Relaxed crystal structures

AcAlO3 (Pm-3m), relaxed in r2SCAN:
{"group": "Pm-3m", "cell": {"a": 3.863}, "sites": [["Ac", "1a", 0, 0, 0], ["Al", "1b", 0.5, 0.5, 0.5], ["O", "3c", 0, 0.5, 0.5]]}

GaAlO3 (C2/m), relaxed in r2SCAN:
{"group": "C2/m", "cell": {"a": 12.004, "b": 2.954, "c": 5.724, "beta": 104.26}, "sites": [["Ga", "4i", 0.0915, 0, 0.7969], ["Al", "4i", 0.3399, 0, 0.6816], ["O", "4i", 0.1651, 0, 0.1174], ["O", "4i", 0.1751, 0, 0.5611], ["O", "4i", 0.5012, 0, 0.2591]]}

InAlO3 (C2/m), relaxed in PBEsol:
{"group": "C2/m", "cell": {"a": 12.838, "b": 3.17, "c": 5.919, "beta": 101.24}, "sites": [["Al", "4i", 0.0884, 0, 0.7908], ["In", "4i", 0.3476, 0, 0.6891], ["O", "4i", 0.1542, 0, 0.0801], ["O", "4i", 0.1698, 0, 0.5753], ["O", "4i", 0.4795, 0, 0.2524]]}

MgGeO3 (C2/m), relaxed in PBEsol:
{"group": "C2/m", "cell": {"a": 12.66, "b": 3.038, "c": 5.798, "beta": 101.79}, "sites": [["Ge", "4i", 0.0956, 0, 0.7978], ["Mg", "4i", 0.3411, 0, 0.6795], ["O", "4i", 0.1562, 0, 0.0916], ["O", "4i", 0.1708, 0, 0.5755], ["O", "4i", 0.4857, 0, 0.2534]]}

MgGeO3 (C2/m), relaxed in r2SCAN:
{"group": "C2/m", "cell": {"a": 12.635, "b": 3.028, "c": 5.79, "beta": 101.9}, "sites": [["Ge", "4i", 0.0953, 0, 0.7974], ["Mg", "4i", 0.3408, 0, 0.6795], ["O", "4i", 0.1555, 0, 0.0906], ["O", "4i", 0.1704, 0, 0.5763], ["O", "4i", 0.4854, 0, 0.2534]]}

LiAsO3 (C2/m), relaxed in PBEsol:
{"group": "C2/m", "cell": {"a": 17.813, "b": 2.905, "c": 5.548, "beta": 95.39}, "sites": [["As", "4i", 0.1338, 0, 0.8192], ["Li", "4i", 0.3046, 0, 0.6642], ["O", "4i", 0.1683, 0, 0.1046], ["O", "4i", 0.191, 0, 0.6], ["O", "4i", 0.4258, 0, 0.2299]]}

MgSiO3 (C2/m), relaxed in PBEsol:
{"group": "C2/m", "cell": {"a": 12.554, "b": 2.901, "c": 5.604, "beta": 100.23}, "sites": [["Si", "4i", 0.0929, 0, 0.7935], ["Mg", "4i", 0.3401, 0, 0.6841], ["O", "4i", 0.1493, 0, 0.0722], ["O", "4i", 0.1687, 0, 0.585], ["O", "4i", 0.4794, 0, 0.2532]]}

ZnGeO3 (C2/m), relaxed in PBEsol:
{"group": "C2/m", "cell": {"a": 12.933, "b": 3.03, "c": 5.781, "beta": 101.42}, "sites": [["Ge", "4i", 0.0951, 0, 0.7966], ["Zn", "4i", 0.3388, 0, 0.6817], ["O", "4i", 0.1578, 0, 0.0907], ["O", "4i", 0.1703, 0, 0.5739], ["O", "4i", 0.4839, 0, 0.2507]]}

MgSiO3 (P21/c), relaxed in r2SCAN:
{"group": "P2_1/c", "cell": {"a": 9.608, "b": 8.81, "c": 5.165, "beta": 108.26}, "sites": [["Mg", "4e", 0.2511, 0.6537, 0.2164], ["Mg", "4e", 0.2559, 0.0127, 0.2133], ["Si", "4e", 0.0433, 0.3411, 0.2959], ["Si", "4e", 0.5536, 0.8372, 0.2286], ["O", "4e", 0.8665, 0.3396, 0.1867], ["O", "4e", 0.123, 0.5009, 0.321], ["O", "4e", 0.1062, 0.2814, 0.6176], ["O", "4e", 0.3761, 0.8396, 0.1235], ["O", "4e", 0.6344, 0.9824, 0.3898], ["O", "4e", 0.6057, 0.693, 0.4514]]}

FeGeO3 (C2/m), relaxed in r2SCAN:
{"group": "C2/m", "cell": {"a": 12.849, "b": 3.006, "c": 5.953, "beta": 102.25}, "sites": [["Ge", "4i", 0.0945, 0, 0.7981], ["Fe", "4i", 0.3389, 0, 0.6769], ["O", "4i", 0.1554, 0, 0.0853], ["O", "4i", 0.1698, 0, 0.5839], ["O", "4i", 0.4859, 0, 0.2541]]}

MgGeO3 (C2/c), relaxed in r2SCAN:
{"group": "C2/c", "cell": {"a": 9.603, "b": 8.931, "c": 5.163, "beta": 100.84}, "sites": [["Mg", "4e", 0, 0.0926, 0.25], ["Mg", "4e", 0, 0.7305, 0.25], ["Ge", "8f", 0.1997, 0.4052, 0.2901], ["O", "8f", 0.116, 0.0904, 0.6309], ["O", "8f", 0.1172, 0.2566, 0.1182], ["O", "8f", 0.1389, 0.4302, 0.5981]]}

MgGeO3 (R-3), relaxed in r2SCAN:
{"group": "R-3", "cell": {"a": 4.943, "c": 13.75}, "sites": [["Mg", "6c", 0, 0, 0.3585], ["Ge", "6c", 0, 0, 0.1537], ["O", "18f", 0.3158, 0.025, 0.244]]}
